Relaxed surfaces of RuRh (P-3m1)

Miller indices refer to the conventional cell with roughly a = 2.7 Å, c = 8.6 Å. A slab's termination, or an adsorbate's site, needn't be the most stable one. Unless it was free, the lattice is the bulk crystal's, which may come from another functional.

A (0001) slab (2 Rh and 2 Ru atoms), relaxed in RPBE:
4
Lattice="2.7407 0 0 -1.3703 2.3735 0 0 0 20.8489" pbc="T T F"
Rh 0 1.582 7.232
Ru 1.37 0.791 9.381
Ru 0 1.582 11.468
Rh 1.37 0.791 13.617

A (0001) slab with N added as an adsorbate (1 N, 8 Rh and 8 Ru atoms), relaxed in RPBE with the first 8 atoms held:
17
Lattice="5.4814 0 0 -2.7407 4.747 0 0 0 20.8489" pbc="T T F"
Rh 0 1.582 5.982
Rh 2.741 1.582 5.982
Rh -1.37 3.956 5.982
Rh 1.37 3.956 5.982
Ru 1.37 0.791 8.131
Ru 4.111 0.791 8.131
Ru 0 3.165 8.131
Ru 2.741 3.165 8.131
Ru 0.019 1.593 10.237
Ru 2.722 1.593 10.237
Ru 1.37 3.934 10.237
Ru -1.37 3.956 10.177
Rh 4.111 0.791 12.36
Rh 1.371 0.84 12.467
Rh 0.042 3.141 12.467
Rh 2.699 3.141 12.467
N -1.37 3.956 13.475

A (0001) slab with N added as an adsorbate (1 N, 8 Rh and 8 Ru atoms), relaxed in RPBE with the first 8 atoms held:
17
Lattice="5.4814 0 0 -2.7407 4.747 0 0 0 20.8489" pbc="T T F"
Rh 0 1.582 5.982
Rh 2.741 1.582 5.982
Rh -1.37 3.956 5.982
Rh 1.37 3.956 5.982
Ru 1.37 0.791 8.131
Ru 4.111 0.791 8.131
Ru 0 3.165 8.131
Ru 2.741 3.165 8.131
Ru 0 1.584 10.205
Ru 2.741 1.582 10.207
Ru -1.369 3.955 10.205
Ru 1.369 3.955 10.205
Rh 0 3.165 12.375
Rh 1.415 0.817 12.495
Rh 4.066 0.817 12.495
Rh 2.741 3.113 12.495
N 0 0 13.493

A (0001) slab with O added as an adsorbate (1 O, 8 Rh and 8 Ru atoms), relaxed in RPBE with the first 8 atoms held:
17
Lattice="5.4814 0 0 -2.7407 4.747 0 0 0 20.8489" pbc="T T F"
Rh 0 1.582 5.982
Rh 2.741 1.582 5.982
Rh -1.37 3.956 5.982
Rh 1.37 3.956 5.982
Ru 1.37 0.791 8.131
Ru 4.111 0.791 8.131
Ru 0 3.165 8.131
Ru 2.741 3.165 8.131
Ru 0.023 1.596 10.223
Ru 2.717 1.596 10.223
Ru 1.37 3.928 10.223
Ru -1.37 3.956 10.189
Rh 4.111 0.791 12.343
Rh 1.37 0.834 12.441
Rh 0.037 3.143 12.441
Rh 2.703 3.143 12.441
O -1.37 3.956 13.646

A (0001) slab with O added as an adsorbate (1 O, 8 Rh and 8 Ru atoms), relaxed in RPBE with the first 8 atoms held:
17
Lattice="5.4814 0 0 -2.7407 4.747 0 0 0 20.8489" pbc="T T F"
Rh 0 1.582 5.982
Rh 2.741 1.582 5.982
Rh -1.37 3.956 5.982
Rh 1.37 3.956 5.982
Ru 1.37 0.791 8.131
Ru 4.111 0.791 8.131
Ru 0 3.165 8.131
Ru 2.741 3.165 8.131
Ru 0 1.606 10.218
Ru 2.741 1.582 10.216
Ru -1.35 3.944 10.218
Ru 1.35 3.944 10.218
Rh 1.338 0.772 12.402
Rh 4.144 0.772 12.402
Rh 0 3.165 12.392
Rh 2.741 3.203 12.402
O 0 0 13.764
